Relaxed structures from a DFT study of an O vacancy near the interface of amorphous HfO2 on amorphous In3GaZn2O8

They can include metastable forms and reference structures, such as a clean host or a free molecule. Learned potentials proposed many of the starting structures, and made any amorphous part.

A reaction's end (Ga10HHf40In30O159Zn20, charge +1), relaxed in HSE06:
260
Lattice="11 0 0 0 11 0 0 0 26.6804" pbc="T T T"
O 5.205 3.374 0.052
O 4.315 5.88 0.331
In 1.697 9.357 0.303
O 4.96 0.074 0.544
O 3.459 8.376 0.72
In 9.604 1.886 0.83
Ga 0.848 4.126 0.761
O 10.553 5.49 0.894
O 0.398 7.886 1.138
Zn 4.78 1.866 1.168
O 7.026 5.485 1.351
O 7.431 9.722 1.442
Zn 6.911 7.529 1.469
O 8.883 7.409 1.666
In 9.565 9.485 1.811
Zn 5.758 4.193 1.929
O 0.622 10.319 1.922
Zn 7.176 0.568 1.984
O 1.959 5.1 1.974
In 4.773 9.606 2.002
O 0.394 2.804 2.083
H 8.915 3.408 2.073
In 3.632 6.627 2.106
In 8.856 5.256 2.275
Ga 0.703 6.481 2.344
In 1.621 1.074 2.376
O 6.37 2.351 2.44
O 9.184 0.59 2.481
O 3.396 2.156 2.549
O 5.337 7.729 2.768
O 3.003 10.424 2.994
Zn 3.107 3.928 3.303
O 4.676 5.083 3.302
O 2.05 7.374 3.277
O 10.521 5.841 3.624
O 5.737 10.827 3.551
In 1.417 9.237 3.722
Zn 4.097 0.793 3.937
O 10.175 9.172 3.902
In 0.134 3.638 4.104
Zn 6.912 2.095 4.187
O 7.938 5.586 4.209
O 0.645 1.331 4.322
In 9.826 0.26 4.52
In 5.75 6.532 4.609
In 9.184 7.376 4.601
O 1.988 4.051 4.832
O 7.23 8.072 4.802
O 7.88 0.631 5.053
In 6.57 9.891 5.311
O 3.418 1.318 5.59
O 9.757 3.577 5.557
O 3.815 6.914 5.654
O 6.991 3.034 5.816
Ga 8.056 4.583 5.81
O 1.774 9.316 5.761
In 1.485 1.011 6.295
In 2.643 5.304 6.334
O 6.316 5.498 6.316
O 4.671 9.704 6.283
O 10.569 0.017 6.5
O 9.857 7.83 6.5
Ga 3.292 8.464 6.502
Zn 0.206 9.13 6.949
Ga 4.215 0.362 6.98
Zn 5.48 3.554 6.994
In 7.567 1.323 7.125
O 7.349 10.258 7.231
O 8.824 5.213 7.398
O 5.509 1.526 7.467
O 0.98 5.46 7.492
O 3.853 4.3 7.6
In 10.556 3.908 7.673
O 2.684 0.205 7.949
O 0.833 2.193 7.926
Ga 9.131 6.946 7.906
O 9.086 2.283 8.066
Zn 6.297 6.023 8.15
O 2.775 8.059 8.225
In 10.294 0.548 8.582
O 7.531 7.461 8.728
O 6.326 4.077 8.85
O 0.411 9.719 8.829
Zn 1.439 6.68 8.996
In 6.995 9.54 9.106
O 10.378 6.974 9.269
Zn 2.111 1.886 9.379
Zn 5.402 1.252 9.495
In 2.547 9.71 9.55
O 5.002 10.326 9.591
O 7.291 1.259 9.674
In 4.309 4.429 9.654
O 8.989 10.01 9.738
In 8.02 3.354 9.764
O 10.028 4.201 9.794
O 5.252 6.399 9.845
O 3.965 2.406 9.902
Ga 10.451 8.764 10.248
O 2.634 5.64 10.27
O 10.401 1.163 10.529
O 2.28 0.393 10.748
O 1.285 8.032 10.687
Ga 9.793 5.871 10.78
In 6.991 6.988 11.003
In 8.486 0.554 11.234
O 1.639 2.928 11.193
O 8.011 5.221 11.181
In 3.771 7.144 11.165
O 6.615 9.001 11.173
O 9.148 7.626 11.318
In 10.597 2.994 11.592
O 3.534 9.105 11.562
Ga 5.138 10.074 11.557
O 8.497 2.666 11.772
Zn 0.729 0.349 11.861
In 3.538 1.874 11.929
O 4.051 4.051 12.079
In 2.017 4.751 12.115
O 10.775 9.656 12.082
O 5.415 0.849 12.191
O 10.863 5.196 12.168
O 5.403 6.714 12.559
In 1.311 8.304 12.776
Zn 8.049 4.169 12.924
O 8.032 10.671 13.009
In 9.106 8.772 13.076
O 10.829 1.499 13.168
O 2.588 6.574 13.16
Ga 4.969 5.061 13.277
O 2.623 0.987 13.576
O 5.202 9.837 13.663
O 6.387 4.063 13.802
O 10.693 7.465 13.848
O 1.24 3.917 13.958
Zn 5.875 8.029 13.982
O 7.73 7.717 14.097
Hf 6.365 0.401 14.206
Zn 3.376 10.344 14.337
O 9.2 4.578 14.424
Hf 10.974 5.563 14.375
O 2.229 8.751 14.648
Zn 9.801 0.728 14.712
Hf 1.201 2.016 14.696
O 4.317 5.284 15.006
O 5.22 1.915 15.097
Hf 3.138 6.989 15.343
O 8.083 0.445 15.38
O 0.507 10.949 15.397
Zn 8.3 6.709 15.575
O 10.457 2.435 15.674
O 4.899 7.967 15.673
Hf 5.832 3.888 15.779
O 1.492 5.907 15.818
O 2.48 2.367 16.234
O 5.874 10.755 16.175
O 10.017 5.944 16.254
O 3.132 10.706 16.29
O 7.497 2.803 16.391
Hf 9.268 3.858 16.445
O 6.963 5.442 16.389
Hf 1.382 9.734 16.68
Hf 4.354 1.2 16.845
O 7.659 7.936 17.064
Hf 5.829 8.93 17.193
Hf 7.804 0.918 17.312
O 4.672 3.392 17.346
O 2.499 7.824 17.263
O 10.811 8.29 17.382
O 0.16 4.118 17.601
Hf 0.661 6.416 17.64
O 9.492 10.692 17.667
Hf 2.042 3.32 17.908
O 9.266 2.086 18.242
O 8.652 4.658 18.226
O 5.964 1.274 18.32
Hf 7.096 6.022 18.349
Hf 9.057 8.816 18.34
O 5.327 7.393 18.43
O 4.516 9.901 18.519
O 7.24 10.028 18.512
O 1.306 10.675 18.48
O 3.382 1.889 18.679
O 2.204 5.19 18.712
O 0.922 2.144 19.127
Hf 10.507 0.576 19.226
O 5.996 4.811 19.331
Hf 5.256 2.998 19.443
Hf 10.079 3.684 19.432
Hf 3.641 8.154 19.381
O 10.712 5.89 19.508
O 8.371 7.193 19.492
O 1.529 7.735 19.749
O 10.029 9.498 20.007
Hf 5.917 10.709 20.017
Hf 2.523 0.687 20.091
O 6.844 2.456 20.515
Hf 1.557 5.795 20.631
O 4.543 1.053 20.722
O 9.859 1.953 20.701
O 8.755 4.514 20.744
O 3.647 6.582 20.663
O 2.748 9.724 20.736
O 5.106 9.044 20.899
O 0.666 0.2 21.003
O 0.514 4.005 21.033
Hf 9.334 6.36 21.125
O 4.322 3.702 21.16
Hf 0.739 9.089 21.179
O 7.354 10.672 21.366
O 2.333 1.939 21.722
O 0.133 6.998 21.883
Hf 7.506 3.513 21.982
Hf 0.351 2.161 22.069
O 8.074 7.635 22.076
Hf 4.41 5.505 22.232
O 6.432 5.232 22.369
O 2.278 5.645 22.536
Hf 3.936 9.149 22.58
Hf 8.259 9.55 22.622
Hf 4.178 2.175 22.652
O 1.994 8.573 22.813
O 10.268 9.43 22.798
O 4.208 0.056 23.105
O 8.864 5.388 23.095
O 6.225 2.384 23.274
O 8.925 2.635 23.259
O 4.861 7.381 23.255
O 0.636 0.705 23.724
O 4.085 4.074 23.663
O 0.468 3.266 23.809
Hf 7.258 6.631 23.752
Hf 1.372 6.889 23.809
O 7.306 8.687 24.216
O 8.643 10.931 24.236
Hf 9.781 4.217 24.505
Hf 7.568 1.71 24.64
O 3.288 1.883 24.584
Hf 10.555 10.278 24.673
O 3.788 9.199 24.796
O 10.935 5.951 24.889
O 6.153 0.22 24.954
O 5.768 5.824 24.997
O 2.835 6.311 25.031
Hf 4.123 0.117 25.232
O 0.596 8.528 25.248
Hf 1.237 1.904 25.278
O 8.096 3.507 25.491
O 8.409 6.35 25.486
Hf 3.866 4.406 25.63
Hf 4.507 7.435 25.59
Hf 7.324 9.881 26.007
O 10.811 0.641 26.183
O 10.67 3.183 26.208
Zn 6.984 4.9 26.213
O 9.32 9.195 26.218
O 2.326 0.263 26.319
O 2.202 3.521 26.331
Hf 10.064 7.178 26.342
O 6.07 8.343 26.518
O 7.915 0.982 26.628

A reaction's end (Ga10HHf40In30O159Zn20, charge +1), relaxed in HSE06:
260
Lattice="11 0 0 0 11 0 0 0 26.6804" pbc="T T T"
O 5.151 3.303 0.074
In 1.695 9.323 0.268
O 4.313 5.801 0.414
O 5.007 10.993 0.519
Ga 0.797 4.066 0.737
O 3.443 8.317 0.719
In 9.717 1.668 0.787
O 10.446 5.37 0.937
O 0.442 7.791 1.102
Zn 4.81 1.772 1.173
O 7.115 5.384 1.382
H 7.085 2.451 1.514
Zn 6.979 7.459 1.502
O 7.454 9.689 1.481
Zn 5.432 4.522 1.645
O 8.926 7.389 1.63
In 9.62 9.398 1.8
O 0.671 10.247 1.917
O 0.379 2.668 1.997
O 1.886 5.041 1.976
In 4.801 9.535 1.97
In 3.525 6.634 2.145
O 6.585 2.194 2.301
In 1.679 1.018 2.369
Ga 0.612 6.41 2.359
Zn 7.271 0.288 2.529
O 9.277 0.482 2.472
In 8.827 4.883 2.464
O 3.463 2.112 2.57
O 5.334 7.654 2.741
O 3.042 10.376 2.999
Zn 3.058 3.876 3.324
O 4.596 5.076 3.304
O 1.969 7.3 3.324
O 5.704 10.705 3.593
O 10.462 5.856 3.68
In 1.456 9.195 3.741
Zn 7.807 2.607 3.936
O 10.221 9.133 3.906
Zn 4.122 0.75 3.977
In 0.028 3.568 4.087
O 0.675 1.315 4.314
O 7.881 5.66 4.277
In 9.908 0.172 4.538
In 5.745 6.542 4.605
In 9.182 7.38 4.609
O 7.949 0.732 4.84
O 1.897 4.008 4.822
O 7.226 8.115 4.797
In 6.576 9.91 5.37
O 3.433 1.314 5.605
O 3.797 6.925 5.645
O 7.007 3.118 5.654
O 9.74 3.627 5.654
O 1.801 9.311 5.777
Ga 8.017 4.684 5.89
In 1.499 1.075 6.317
In 2.595 5.302 6.288
O 6.262 5.531 6.352
O 4.702 9.714 6.368
O 10.604 0.034 6.517
O 9.846 7.889 6.512
Ga 3.313 8.468 6.532
In 7.596 1.456 6.899
Zn 5.466 3.591 6.915
Ga 4.235 0.395 7.02
Zn 0.241 9.142 6.973
O 7.454 10.391 7.181
O 5.556 1.578 7.421
O 3.814 4.284 7.545
O 8.784 5.285 7.468
O 0.971 5.497 7.494
In 10.541 3.947 7.696
O 0.81 2.224 7.944
Ga 9.12 7.027 7.928
O 2.69 0.251 7.967
O 9.04 2.297 8.058
Zn 6.31 6.065 8.177
O 2.782 8.081 8.252
In 10.242 0.563 8.582
O 7.509 7.56 8.713
O 6.314 4.083 8.817
O 0.418 9.746 8.847
Zn 1.438 6.702 8.998
In 7.018 9.664 9.078
O 10.375 7.006 9.283
Zn 2.094 1.909 9.392
Zn 5.433 1.339 9.459
O 5.029 10.4 9.544
In 4.291 4.453 9.595
In 2.542 9.743 9.556
O 7.293 1.262 9.748
O 9.005 10.038 9.742
In 7.998 3.354 9.763
O 10.013 4.216 9.8
O 5.25 6.411 9.84
O 3.961 2.436 9.893
O 2.634 5.655 10.263
Ga 10.459 8.787 10.263
O 10.404 1.188 10.529
O 1.289 8.046 10.709
O 2.288 0.422 10.761
Ga 9.779 5.89 10.783
In 6.988 7.046 10.984
O 6.625 9.058 11.149
O 1.634 2.952 11.197
O 7.99 5.259 11.165
In 3.766 7.165 11.152
In 8.506 0.58 11.273
O 9.144 7.651 11.327
O 3.561 9.136 11.513
Ga 5.149 10.12 11.52
In 10.596 3.017 11.596
O 8.504 2.702 11.785
Zn 0.732 0.369 11.864
In 3.544 1.902 11.93
O 4.039 4.065 12.091
In 2.017 4.773 12.116
O 10.773 9.675 12.095
O 5.409 0.871 12.208
O 10.858 5.222 12.171
O 5.399 6.737 12.548
In 1.296 8.31 12.793
Zn 8.041 4.21 12.915
O 8.035 10.678 13.028
In 9.102 8.783 13.091
O 10.822 1.51 13.169
O 2.591 6.595 13.164
Ga 4.97 5.083 13.27
O 2.618 1.004 13.575
O 5.191 9.848 13.661
O 6.384 4.081 13.799
O 10.684 7.478 13.867
O 1.233 3.934 13.959
Zn 5.867 8.046 13.973
O 7.721 7.727 14.105
Hf 6.358 0.4 14.207
Zn 3.372 10.359 14.331
O 9.185 4.603 14.429
Hf 10.966 5.572 14.385
Zn 9.795 0.739 14.715
Hf 1.198 2.031 14.693
O 2.225 8.759 14.659
O 4.316 5.292 15.005
O 5.217 1.917 15.097
Hf 3.141 6.989 15.345
O 8.08 0.444 15.387
O 0.503 10.96 15.401
Zn 8.293 6.699 15.57
O 10.45 2.45 15.666
O 4.898 7.969 15.67
Hf 5.828 3.887 15.772
O 1.488 5.92 15.827
O 2.475 2.371 16.236
O 5.869 10.751 16.178
O 10.013 5.94 16.27
O 3.13 10.708 16.288
O 7.489 2.799 16.391
Hf 9.257 3.861 16.448
O 6.965 5.432 16.394
Hf 1.38 9.733 16.666
Hf 4.354 1.199 16.843
O 7.654 7.922 17.067
Hf 5.829 8.922 17.193
Hf 7.802 0.912 17.314
O 4.673 3.389 17.347
O 2.518 7.821 17.284
O 10.818 8.282 17.378
O 0.16 4.111 17.608
Hf 0.66 6.408 17.656
O 9.49 10.677 17.664
Hf 2.041 3.31 17.917
O 9.271 2.074 18.233
O 8.644 4.642 18.236
O 5.962 1.262 18.319
Hf 9.06 8.8 18.335
Hf 7.093 6.016 18.354
O 5.321 7.38 18.425
O 4.509 9.884 18.525
O 7.239 10.015 18.512
O 1.316 10.659 18.474
O 3.386 1.877 18.68
O 2.203 5.179 18.723
O 0.925 2.122 19.125
Hf 10.512 0.555 19.217
O 5.987 4.812 19.344
Hf 5.262 2.988 19.433
Hf 10.076 3.666 19.431
Hf 3.619 8.132 19.351
O 10.705 5.869 19.521
O 8.372 7.181 19.498
O 1.506 7.706 19.744
O 10.042 9.477 19.994
Hf 5.919 10.682 20.018
Hf 2.53 0.654 20.079
O 6.851 2.455 20.503
Hf 1.546 5.769 20.644
O 4.551 1.029 20.721
O 9.861 1.924 20.687
O 8.762 4.496 20.75
O 3.632 6.58 20.669
O 2.75 9.686 20.732
O 5.12 9.023 20.906
O 0.673 0.17 20.994
O 0.52 3.974 21.032
O 4.31 3.673 21.144
Hf 9.328 6.342 21.137
Hf 0.739 9.059 21.178
O 7.355 10.664 21.367
O 2.341 1.899 21.716
O 0.133 6.958 21.904
Hf 7.512 3.495 21.981
Hf 0.356 2.121 22.054
O 8.052 7.614 22.082
Hf 4.407 5.472 22.201
O 6.422 5.202 22.372
Hf 4.192 2.135 22.632
O 2.285 5.619 22.552
Hf 3.949 9.095 22.574
Hf 8.231 9.533 22.633
O 2.003 8.524 22.817
O 10.251 9.377 22.771
O 4.205 0.008 23.099
O 8.852 5.367 23.103
O 8.957 2.598 23.226
O 6.234 2.351 23.252
O 4.895 7.326 23.26
O 4.094 4.042 23.644
O 0.644 0.656 23.708
Hf 7.214 6.63 23.737
O 0.505 3.224 23.789
Hf 1.371 6.848 23.838
O 7.258 8.69 24.226
O 8.667 10.907 24.212
Hf 9.81 4.163 24.469
Hf 7.599 1.682 24.615
O 3.315 1.858 24.579
Hf 10.559 10.206 24.637
O 3.826 9.147 24.803
O 6.173 0.213 24.948
O 10.938 5.889 24.926
O 5.76 5.782 25.055
O 2.857 6.266 25.067
Hf 4.152 0.076 25.218
O 0.609 8.482 25.232
Hf 1.271 1.845 25.253
O 8.094 3.505 25.432
O 8.374 6.393 25.462
Hf 3.851 4.356 25.591
Hf 4.525 7.399 25.63
Hf 7.319 9.89 26.063
O 10.909 0.507 26.169
O 10.649 3.073 26.163
Zn 7.122 4.955 26.2
O 9.317 9.167 26.202
O 2.391 0.241 26.339
O 2.17 3.511 26.291
Hf 10.02 7.114 26.393
O 7.975 0.979 26.572
O 6.076 8.307 26.575
